Relaxed crystal structures

PaCl4F (I4/m), relaxed in r2SCAN+rVV10:
{"group": "I4/m", "cell": {"a": 8.584, "c": 4.516}, "sites": [["Pa", "2a", 0, 0, 0], ["Cl", "8h", 0.0797, 0.2799, 0], ["F", "2b", 0, 0, 0.5]]}

Cs2PaF6 (P-3m1), relaxed in r2SCAN+rVV10:
{"group": "P-3m1", "cell": {"a": 6.593, "c": 4.854}, "sites": [["Cs", "2d", "1/3", "2/3", 0.2896], ["Pa", "1a", 0, 0, 0], ["F", "6i", 0.1631, 0.8369, 0.7608]]}

Cs2PaF6 (Cmcm), relaxed in r2SCAN+rVV10:
{"group": "Cmcm", "cell": {"a": 7.163, "b": 12.574, "c": 7.773}, "sites": [["Cs", "8f", 0, 0.3446, 0.001], ["Pa", "4c", 0, 0.0508, 0.25], ["F", "8f", 0, 0.0989, 0.963], ["F", "8g", 0.1901, 0.1927, 0.25], ["F", "8g", 0.2893, -0.0153, 0.25]]}

Cs2PaF6 (Cmcm), relaxed in r2SCAN:
{"group": "Cmcm", "cell": {"a": 7.232, "b": 12.744, "c": 7.833}, "sites": [["Cs", "8f", 0, 0.3439, 0.002], ["Pa", "4c", 0, 0.0502, 0.25], ["F", "8f", 0, 0.0977, 0.9652], ["F", "8g", 0.1891, 0.1902, 0.25], ["F", "8g", 0.2865, -0.0157, 0.25]]}

Rb2PaF7 (C2/c), relaxed in r2SCAN+rVV10:
{"group": "C2/c", "cell": {"a": 13.959, "b": 6.912, "c": 8.156, "beta": 124.84}, "sites": [["Rb", "8f", 0.1717, 0.009, 0.113], ["Pa", "4e", 0, 0.4741, 0.25], ["F", "4e", 0, 0.1542, 0.25], ["F", "8f", 0.0739, 0.3705, 0.0792], ["F", "8f", 0.1116, 0.2841, 0.791], ["F", "8f", 0.1729, 0.3814, 0.4883]]}
